Relaxed structures: P21/c Pt5Se4(001) on Immm V3B4(001)

3 cells of Pt5Se4(001) on 10 of V3B4(001), with [100] along [210]; the film is strained by +1.0% and −3.3% in the plane and +1.6% along its normal. The learned potential PET-MAD placed the film on the substrate, for up to three pairs of terminations. DFT then relaxed up to 6 Å on each side of the interface, with the rest of the substrate held and the rest of the film rigid, and the same atoms of each slab alone.

The interface (80 B, 45 Pt, 36 Se and 60 V atoms), relaxed in r2SCAN+rVV10:
221
Lattice="5.9343 3.0219 0 -5.9343 12.0874 0 0 0 43.2" pbc="T T F"
V 0.001 1.509 7.587
V 0.001 4.531 7.587
V 2.968 4.531 7.587
V -2.966 7.553 7.587
V 0.001 7.553 7.587
V 2.968 7.553 7.587
V -2.966 10.575 7.587
V 0.001 10.575 7.587
V -2.966 13.597 7.587
V 0.001 13.597 7.587
B -1.482 3.016 8.106
B 1.486 3.016 8.106
B 4.453 3.016 8.106
B -1.482 6.038 8.106
B 1.486 6.038 8.106
B -4.449 9.06 8.106
B -1.482 9.06 8.106
B 1.486 9.06 8.106
B -4.449 12.082 8.106
B -1.482 12.082 8.106
B 0 -0.001 9.073
B 0 3.021 9.073
B 2.967 3.021 9.073
B -2.967 6.042 9.073
B 0 6.042 9.073
B 2.967 6.042 9.073
B -2.967 9.064 9.073
B 0 9.064 9.073
B -2.967 12.086 9.073
B 0 12.086 9.073
V 1.483 1.51 9.973
V -1.484 4.532 9.973
V 1.483 4.532 9.973
V 4.45 4.532 9.973
V -1.484 7.554 9.973
V 1.483 7.554 9.973
V -4.451 10.576 9.973
V -1.484 10.576 9.973
V 1.483 10.576 9.973
V -1.484 13.598 9.973
B -0.001 3.02 10.803
B 2.966 3.02 10.803
B 5.934 3.02 10.803
B -0.001 6.042 10.803
B 2.967 6.042 10.803
B -2.968 9.064 10.803
B -0.001 9.064 10.803
B 2.966 9.064 10.803
B -2.968 12.086 10.803
B -0.001 12.086 10.803
B -1.484 3.022 11.736
B 1.484 3.022 11.736
B 4.451 3.022 11.736
B -1.484 6.044 11.736
B 1.484 6.044 11.736
B -4.451 9.066 11.736
B -1.484 9.066 11.736
B 1.484 9.066 11.736
B -4.451 12.087 11.736
B -1.484 12.087 11.736
V 0 1.511 12.406
V 2.967 1.511 12.406
V 0 4.533 12.406
V 2.967 4.533 12.406
V -2.967 7.555 12.406
V 0 7.555 12.406
V 2.967 7.555 12.406
V -2.967 10.576 12.406
V 0 10.576 12.406
V 0 13.598 12.406
V -1.484 3.022 14.045
V 1.484 3.022 14.045
V 4.451 3.022 14.045
V -1.484 6.044 14.045
V 1.484 6.044 14.045
V -4.451 9.066 14.045
V -1.484 9.066 14.045
V 1.484 9.066 14.045
V -4.451 12.087 14.045
V -1.484 12.087 14.045
B -0.001 1.512 14.713
B 2.964 1.509 14.711
B -0.004 4.532 14.718
B 2.964 4.536 14.715
B -2.964 7.551 14.713
B 0.004 7.553 14.717
B 2.967 7.554 14.72
B -2.966 10.579 14.709
B 0.002 10.576 14.71
B 0 13.599 14.71
B 1.481 1.508 15.648
B 1.479 4.531 15.65
B 4.446 4.534 15.643
B -1.48 7.553 15.648
B -4.447 10.585 15.643
B -1.482 10.582 15.643
B 1.489 10.576 15.64
B -1.486 13.591 15.642
B -1.488 4.53 15.662
B 1.488 7.556 15.661
V -0.009 3.016 16.505
V 2.963 3.013 16.49
V 5.932 3.02 16.503
V -2.965 6.042 16.518
V -0.002 6.041 16.518
V 2.963 6.044 16.52
V -2.964 9.073 16.485
V 0.009 9.07 16.5
V -2.969 12.089 16.507
V 0.004 12.093 16.5
B 1.475 1.511 17.397
B -1.497 4.513 17.414
B 1.47 4.513 17.39
B 4.444 4.535 17.377
B -1.477 7.562 17.386
B 1.494 7.577 17.412
B -4.436 10.608 17.379
B -1.477 10.578 17.384
B 1.495 10.577 17.374
B -1.493 13.567 17.376
B 0.005 10.609 18.236
B 0 1.479 18.261
B -0.017 4.536 18.297
B 2.96 4.518 18.274
B 0.01 7.543 18.29
B -2.964 7.569 18.285
B -2.939 10.592 18.283
B -2.99 13.58 18.27
B 0.005 13.603 18.259
B 2.965 7.555 18.358
V 4.422 2.992 18.882
V 1.473 6.019 18.932
V -1.48 6.066 18.948
V -4.422 9.095 18.89
V -1.452 9.063 18.919
V -1.455 2.966 18.999
V 1.45 3.032 18.96
V 1.438 9.121 19.001
V -4.456 12.057 19.028
V -1.459 12.108 19.017
Pt 2.939 7.563 20.747
Pt 5.002 3.639 21.091
Se -0.215 9.369 21.084
Pt 0.851 11.487 21.089
Se -2.081 13.487 21.12
Se 0.164 2.724 21.215
Se 1.722 5.478 21.255
Se -1.797 6.612 21.324
Se -3.943 10.678 21.26
Pt -1.391 3.702 22.846
Pt 1.305 8.34 22.8
Pt -2.079 10.023 22.841
Pt 1.894 1.964 22.856
Pt 3.259 4.38 22.887
Pt -0.065 5.993 22.915
Pt -3.342 7.659 22.898
Pt -0.731 12.417 22.915
Pt -5.342 11.687 22.952
Se 3.025 7.741 24.415
Se -0.537 8.938 24.411
Se 1.065 11.749 24.448
Se 4.982 3.723 24.464
Se 1.466 4.895 24.504
Se -2.556 12.969 24.464
Pt 0.257 2.795 24.786
Pt -1.704 6.816 24.811
Pt -3.675 10.829 24.827
Pt 4.232 2.287 26.486
Pt 2.253 6.316 26.486
Pt 0.275 10.345 26.486
Se 1.843 2.573 26.809
Se -0.135 6.602 26.809
Se -2.113 10.631 26.809
Se -1.304 3.005 26.869
Se -3.282 7.034 26.869
Se -5.26 11.063 26.869
Pt 1.23 0.774 28.436
Pt 4.545 4.138 28.41
Pt 1.923 4.484 28.382
Pt -0.748 4.803 28.436
Pt 2.567 8.167 28.41
Pt -0.055 8.514 28.382
Pt -2.726 8.832 28.436
Pt 0.589 12.196 28.41
Pt -2.034 12.543 28.382
Se 1.315 2.687 30.011
Se 2.482 6.284 29.95
Se -0.663 6.716 30.011
Se 0.504 10.313 29.95
Se -2.641 10.745 30.011
Se -1.474 14.342 29.95
Pt -1.074 2.972 30.335
Pt -3.052 7.001 30.335
Pt -5.03 11.03 30.335
Pt 2.869 2.467 32.039
Pt 0.891 6.496 32.039
Pt -1.087 10.525 32.039
Se -0.258 4.369 32.368
Se 4.086 4.567 32.356
Se -2.236 8.399 32.368
Se 2.108 8.597 32.356
Se -4.214 12.428 32.368
Se 0.13 12.626 32.356
Pt -0.052 0.897 33.938
Pt -2.03 4.926 33.938
Pt 2.506 5.665 33.914
Pt -4.008 8.956 33.938
Pt 0.528 9.694 33.914
Pt -1.45 13.723 33.914
Pt 1.256 3.293 33.998
Pt -0.722 7.322 33.998
Pt -2.7 11.351 33.998
Se 3.026 2.665 35.595
Se 1.048 6.694 35.595
Se -0.93 10.723 35.595
Se -0.572 3.883 35.658
Pt 4.2 4.791 35.67
Se -2.55 7.912 35.658
Pt 2.222 8.82 35.67
Se -4.528 11.942 35.658
Pt 0.244 12.849 35.67

The strained slab of P21/c Pt5Se4(001) alone (45 Pt and 36 Se atoms), relaxed in r2SCAN+rVV10:
81
Lattice="5.9343 3.0219 0 -5.9343 12.0874 0 0 0 28" pbc="T T F"
Pt 4.873 3.468 6.721
Pt 2.895 7.497 6.722
Pt 0.917 11.526 6.722
Se 0.107 2.559 6.849
Se 1.746 5.382 6.762
Se -1.871 6.588 6.849
Se -0.232 9.411 6.762
Se -3.849 10.617 6.849
Se -2.21 13.44 6.762
Pt 1.893 1.943 8.426
Pt -0.085 5.972 8.426
Pt -2.063 10.001 8.426
Pt -1.355 3.602 8.502
Pt 3.212 4.332 8.476
Pt -3.333 7.631 8.502
Pt 1.234 8.361 8.476
Pt -5.311 11.66 8.502
Pt -0.744 12.39 8.476
Se 1.441 4.894 10.032
Se -0.537 8.923 10.032
Se -2.515 12.953 10.032
Se 5.005 3.694 10.051
Se 3.027 7.723 10.051
Se 1.049 11.752 10.051
Pt 0.29 2.77 10.384
Pt -1.688 6.799 10.384
Pt -3.667 10.829 10.384
Pt 4.231 2.271 12.077
Pt 2.252 6.3 12.077
Pt 0.274 10.329 12.077
Se 1.842 2.557 12.4
Se -0.136 6.586 12.4
Se -2.114 10.615 12.4
Se -1.305 2.989 12.46
Se -3.283 7.018 12.46
Se -5.261 11.047 12.46
Pt 1.229 0.758 14.028
Pt 4.544 4.122 14.001
Pt 1.922 4.468 13.973
Pt -0.749 4.787 14.028
Pt 2.566 8.151 14.001
Pt -0.056 8.498 13.973
Pt -2.727 8.816 14.028
Pt 0.588 12.18 14.001
Pt -2.034 12.527 13.973
Se 2.481 6.268 15.541
Se 0.503 10.297 15.541
Se -1.475 14.326 15.541
Se 1.314 2.671 15.602
Se -0.664 6.7 15.602
Se -2.642 10.729 15.602
Pt -1.075 2.956 15.926
Pt -3.053 6.985 15.926
Pt -5.032 11.014 15.926
Pt 2.868 2.451 17.631
Pt 0.89 6.48 17.631
Pt -1.089 10.509 17.631
Se 4.085 4.551 17.947
Se 2.107 8.581 17.947
Se 0.129 12.61 17.947
Se -0.259 4.353 17.959
Se -2.237 8.383 17.959
Se -4.215 12.412 17.959
Pt -0.053 0.881 19.529
Pt -2.031 4.91 19.529
Pt 2.505 5.649 19.505
Pt -4.009 8.94 19.529
Pt 0.527 9.678 19.505
Pt -1.451 13.707 19.505
Pt 1.255 3.277 19.589
Pt -0.723 7.306 19.589
Pt -2.701 11.335 19.589
Se 3.025 2.649 21.186
Se -0.573 3.867 21.25
Se 1.047 6.678 21.186
Se -2.551 7.896 21.25
Se -0.931 10.707 21.186
Se -4.529 11.926 21.25
Pt 4.199 4.775 21.261
Pt 2.221 8.804 21.261
Pt 0.243 12.833 21.261
